Relaxed surfaces of GaP (P63mc)

Miller indices refer to the conventional cell with roughly a = 3.9 Å, c = 6.4 Å. A slab's termination, or an adsorbate's site, needn't be the most stable one. Unless it was free, the lattice is the bulk crystal's, which may come from another functional.

A (10-10) slab (6 Ga and 6 P atoms), relaxed in r2SCAN:
12
Lattice="3.8437 0 0 0 6.3336 0 0 0 21.707" pbc="T T F"
P 1.922 2.413 6.775
Ga 1.922 0.274 7.454
Ga 0 3.04 7.983
P 0 5.455 8.077
P 0 2.317 10.267
Ga 0 6.279 10.347
Ga 1.922 3.112 11.36
P 1.922 5.483 11.44
P 1.922 2.288 13.63
Ga 1.922 6.207 13.724
Ga 0 3.44 14.253
P 0 5.58 14.932

A (10-10) slab with O added as an adsorbate (12 Ga, 1 O and 12 P atoms), relaxed in r2SCAN with the first 12 atoms held:
25
Lattice="3.8437 6.3336 0 -3.8437 6.3336 0 0 0 21.707" pbc="T T F"
P -1.922 8.747 5.525
P 1.922 8.747 5.525
Ga -1.922 6.607 6.204
Ga 1.922 6.607 6.204
Ga 0 3.04 6.733
Ga 0 9.374 6.733
P 0 5.455 6.827
P 0 11.789 6.827
P 0 2.317 9.017
P 0 8.65 9.017
Ga 0 6.279 9.097
Ga 0 12.612 9.097
Ga 1.939 9.44 10.08
Ga 1.891 3.124 10.152
P -1.909 5.462 10.164
P 1.918 5.494 10.207
P 2.09 8.59 12.324
Ga -1.846 6.199 12.415
P -1.687 8.542 12.363
Ga 1.982 6.152 12.512
Ga 0.203 9.743 12.9
Ga -0.21 3.608 13.337
O 1.285 2.615 13.655
P 0.095 11.862 13.656
P 0.009 5.765 13.777

A (10-10) slab with O added as an adsorbate (12 Ga, 1 O and 12 P atoms), relaxed in r2SCAN with the first 12 atoms held:
25
Lattice="3.8437 6.3336 0 -3.8437 6.3336 0 0 0 21.707" pbc="T T F"
P -1.922 8.747 5.525
P 1.922 8.747 5.525
Ga -1.922 6.607 6.204
Ga 1.922 6.607 6.204
Ga 0 3.04 6.733
Ga 0 9.374 6.733
P 0 5.455 6.827
P 0 11.789 6.827
P 0 2.317 9.017
P 0 8.65 9.017
Ga 0 6.279 9.097
Ga 0 12.612 9.097
Ga -1.927 9.437 10.12
Ga 1.927 9.438 10.12
P -1.92 5.477 10.186
P 1.92 5.476 10.185
Ga -1.998 6.234 12.445
Ga 1.99 6.234 12.443
P -1.946 8.636 12.388
P 1.939 8.636 12.387
Ga -0.004 9.743 13.048
Ga -0.004 3.407 13.178
P -0.004 5.739 13.602
P -0.004 11.901 13.716
O 0 6.334 14.985

A (10-10) slab with S added as an adsorbate (12 Ga, 12 P and 1 S atoms), relaxed in r2SCAN with the first 12 atoms held:
25
Lattice="3.8437 6.3336 0 -3.8437 6.3336 0 0 0 21.707" pbc="T T F"
P -1.922 8.747 5.525
P 1.922 8.747 5.525
Ga -1.922 6.607 6.204
Ga 1.922 6.607 6.204
Ga 0 3.04 6.733
Ga 0 9.374 6.733
P 0 5.455 6.827
P 0 11.789 6.827
P 0 2.317 9.017
P 0 8.65 9.017
Ga 0 6.279 9.097
Ga 0 12.612 9.097
Ga -1.924 9.43 10.122
Ga 1.924 9.433 10.123
P -1.925 5.472 10.192
P 1.925 5.47 10.188
P -1.916 8.606 12.368
P 1.919 8.604 12.368
Ga -2.029 6.226 12.457
Ga 2.03 6.224 12.452
Ga 0.002 9.719 13.057
Ga 0.001 3.19 13.248
P 0.002 5.496 13.348
P -0.002 11.872 13.755
S 0.007 4.39 15.157

A (10-10) slab (12 Ga and 12 P atoms), relaxed in r2SCAN with the first 12 atoms held:
24
Lattice="3.8437 6.3336 0 -3.8437 6.3336 0 0 0 21.707" pbc="T T F"
P -1.922 8.747 5.525
P 1.922 8.747 5.525
Ga -1.922 6.607 6.204
Ga 1.922 6.607 6.204
Ga 0 3.04 6.733
Ga 0 9.374 6.733
P 0 5.455 6.827
P 0 11.789 6.827
P 0 2.317 9.017
P 0 8.65 9.017
Ga 0 6.279 9.097
Ga 0 12.612 9.097
Ga -1.922 9.444 10.112
Ga 1.922 9.444 10.112
P -1.922 5.484 10.193
P 1.922 5.484 10.193
P -1.921 8.625 12.382
P 1.921 8.625 12.382
Ga -1.92 6.209 12.476
Ga 1.92 6.209 12.476
Ga 0 3.443 13.003
Ga 0 9.78 13.004
P 0 5.58 13.682
P 0 11.92 13.685
